Relaxed structures from a DFT study of In (I4/mmm); body-centred tetragonal structure, in tension along [100]

They can include metastable forms, forms that only their symmetry keeps from distorting, and reference structures, such as a clean host or a free molecule. Many lattices were held, and may come from another functional.

The crystal (In), relaxed in r2SCAN with its tensile strain held at 1% and its other strains free:
{"group": "Immm", "cell": {"a": 3.231, "b": 3.259, "c": 4.992}, "sites": [["In", "2a", 0, 0, 0]]}

The crystal (In), relaxed in r2SCAN with its tensile strain held at 1.75% and its other strains free:
{"group": "Immm", "cell": {"a": 3.245, "b": 3.284, "c": 4.939}, "sites": [["In", "2a", 0, 0, 0]]}

The crystal (In), relaxed in r2SCAN with its tensile strain held at 5% and its other strains free:
{"group": "Immm", "cell": {"a": 3.36, "b": 3.388, "c": 4.618}, "sites": [["In", "2a", 0, 0, 0]]}

The crystal (In), relaxed in r2SCAN with its tensile strain held at 3.75% and its other strains free:
{"group": "Immm", "cell": {"a": 3.348, "b": 3.37, "c": 4.652}, "sites": [["In", "2a", 0, 0, 0]]}

The crystal (In), relaxed in r2SCAN with its tensile strain held at 3.12% and its other strains free:
{"group": "Immm", "cell": {"a": 3.28, "b": 3.328, "c": 4.823}, "sites": [["In", "2a", 0, 0, 0]]}

The crystal (In), relaxed in r2SCAN with its tensile strain held at 2.81% and its other strains free:
{"group": "Immm", "cell": {"a": 3.269, "b": 3.318, "c": 4.855}, "sites": [["In", "2a", 0, 0, 0]]}

The crystal (In), relaxed in r2SCAN with its tensile strain held at 2.5% and its other strains free:
{"group": "Immm", "cell": {"a": 3.258, "b": 3.308, "c": 4.885}, "sites": [["In", "2a", 0, 0, 0]]}

The crystal (In), relaxed in r2SCAN with its tensile strain held at 2.13% and its other strains free:
{"group": "Immm", "cell": {"a": 3.25, "b": 3.296, "c": 4.913}, "sites": [["In", "2a", 0, 0, 0]]}

The crystal (In), relaxed in PBEsol with its tensile strain held at 1% and its other strains free:
{"group": "Immm", "cell": {"a": 3.233, "b": 3.254, "c": 4.856}, "sites": [["In", "2a", 0, 0, 0]]}

The crystal (In), relaxed in PBEsol with its tensile strain held at 2.5% and its other strains free:
{"group": "Immm", "cell": {"a": 3.29, "b": 3.302, "c": 4.701}, "sites": [["In", "2a", 0, 0, 0]]}

The crystal (In), relaxed in PBEsol with its tensile strain held at 5% and its other strains free:
{"group": "Immm", "cell": {"a": 3.341, "b": 3.383, "c": 4.52}, "sites": [["In", "2a", 0, 0, 0]]}

The crystal (In), relaxed in PBEsol with its tensile strain held at 7.5% and its other strains free:
{"group": "Immm", "cell": {"a": 3.323, "b": 3.464, "c": 4.453}, "sites": [["In", "2a", 0, 0, 0]]}

The crystal (In), relaxed in PBEsol with its tensile strain held at 1.94% and its other strains free:
{"group": "Immm", "cell": {"a": 3.265, "b": 3.284, "c": 4.764}, "sites": [["In", "2a", 0, 0, 0]]}

The crystal (In), relaxed in PBEsol with its tensile strain held at 1.75% and its other strains free:
{"group": "Immm", "cell": {"a": 3.261, "b": 3.278, "c": 4.78}, "sites": [["In", "2a", 0, 0, 0]]}

The crystal (In), relaxed in PBEsol with its tensile strain held at 3.75% and its other strains free:
{"group": "Immm", "cell": {"a": 3.341, "b": 3.343, "c": 4.569}, "sites": [["In", "2a", 0, 0, 0]]}

The crystal (In), relaxed in PBEsol with its tensile strain held at 1.38% and its other strains free:
{"group": "Immm", "cell": {"a": 3.253, "b": 3.266, "c": 4.809}, "sites": [["In", "2a", 0, 0, 0]]}

The crystal (In), relaxed in PBEsol with its tensile strain held at 2.13% and its other strains free:
{"group": "Immm", "cell": {"a": 3.265, "b": 3.291, "c": 4.758}, "sites": [["In", "2a", 0, 0, 0]]}

The crystal (In), relaxed in RPBE with its tensile strain held at 1% and its other strains free:
{"group": "Immm", "cell": {"a": 3.445, "b": 3.472, "c": 4.807}, "sites": [["In", "2a", 0, 0, 0]]}

The crystal (In), relaxed in RPBE with its tensile strain held at 2.5% and its other strains free:
{"group": "Immm", "cell": {"a": 3.458, "b": 3.523, "c": 4.73}, "sites": [["In", "2a", 0, 0, 0]]}

The crystal (In), relaxed in RPBE with its tensile strain held at 5% and its other strains free:
{"group": "Immm", "cell": {"a": 3.445, "b": 3.609, "c": 4.65}, "sites": [["In", "2a", 0, 0, 0]]}

The crystal (In), relaxed in RPBE with its tensile strain held at 7.5% and its other strains free:
{"group": "Immm", "cell": {"a": 3.43, "b": 3.695, "c": 4.577}, "sites": [["In", "2a", 0, 0, 0]]}

The crystal (In), relaxed in RPBE with its tensile strain held at 12.5% and its other strains free:
{"group": "Immm", "cell": {"a": 3.464, "b": 3.867, "c": 4.347}, "sites": [["In", "2a", 0, 0, 0]]}

The crystal (In), relaxed in RPBE with its tensile strain held at 11.87% and its other strains free:
{"group": "Immm", "cell": {"a": 3.438, "b": 3.845, "c": 4.406}, "sites": [["In", "2a", 0, 0, 0]]}

The crystal (In), relaxed in RPBE with its tensile strain held at 11.56% and its other strains free:
{"group": "Immm", "cell": {"a": 3.436, "b": 3.835, "c": 4.422}, "sites": [["In", "2a", 0, 0, 0]]}

The crystal (In), relaxed in RPBE with its tensile strain held at 11.25% and its other strains free:
{"group": "Immm", "cell": {"a": 3.44, "b": 3.824, "c": 4.426}, "sites": [["In", "2a", 0, 0, 0]]}

The crystal (In), relaxed in RPBE with its tensile strain held at 10.32% and its other strains free:
{"group": "Immm", "cell": {"a": 3.437, "b": 3.792, "c": 4.463}, "sites": [["In", "2a", 0, 0, 0]]}

The crystal (In), relaxed in RPBE with its tensile strain held at 10.63% and its other strains free:
{"group": "Immm", "cell": {"a": 3.438, "b": 3.803, "c": 4.45}, "sites": [["In", "2a", 0, 0, 0]]}

The crystal (In), relaxed in RPBE with its tensile strain held at 10% and its other strains free:
{"group": "Immm", "cell": {"a": 3.427, "b": 3.781, "c": 4.488}, "sites": [["In", "2a", 0, 0, 0]]}

The crystal (In), relaxed in RPBE with its tensile strain held at 10.94% and its other strains free:
{"group": "Immm", "cell": {"a": 3.443, "b": 3.813, "c": 4.431}, "sites": [["In", "2a", 0, 0, 0]]}

The crystal (In), relaxed in RPBE with its tensile strain held at 15% and its other strains free:
{"group": "Immm", "cell": {"a": 3.784, "b": 3.886, "c": 3.953}, "sites": [["In", "2a", 0, 0, 0]]}

The crystal (In), relaxed in RPBE with its tensile strain held at 9.3% and its other strains free:
{"group": "Immm", "cell": {"a": 3.433, "b": 3.757, "c": 4.504}, "sites": [["In", "2a", 0, 0, 0]]}

The crystal (In), relaxed in RPBE with its tensile strain held at 8.75% and its other strains free:
{"group": "Immm", "cell": {"a": 3.426, "b": 3.738, "c": 4.536}, "sites": [["In", "2a", 0, 0, 0]]}
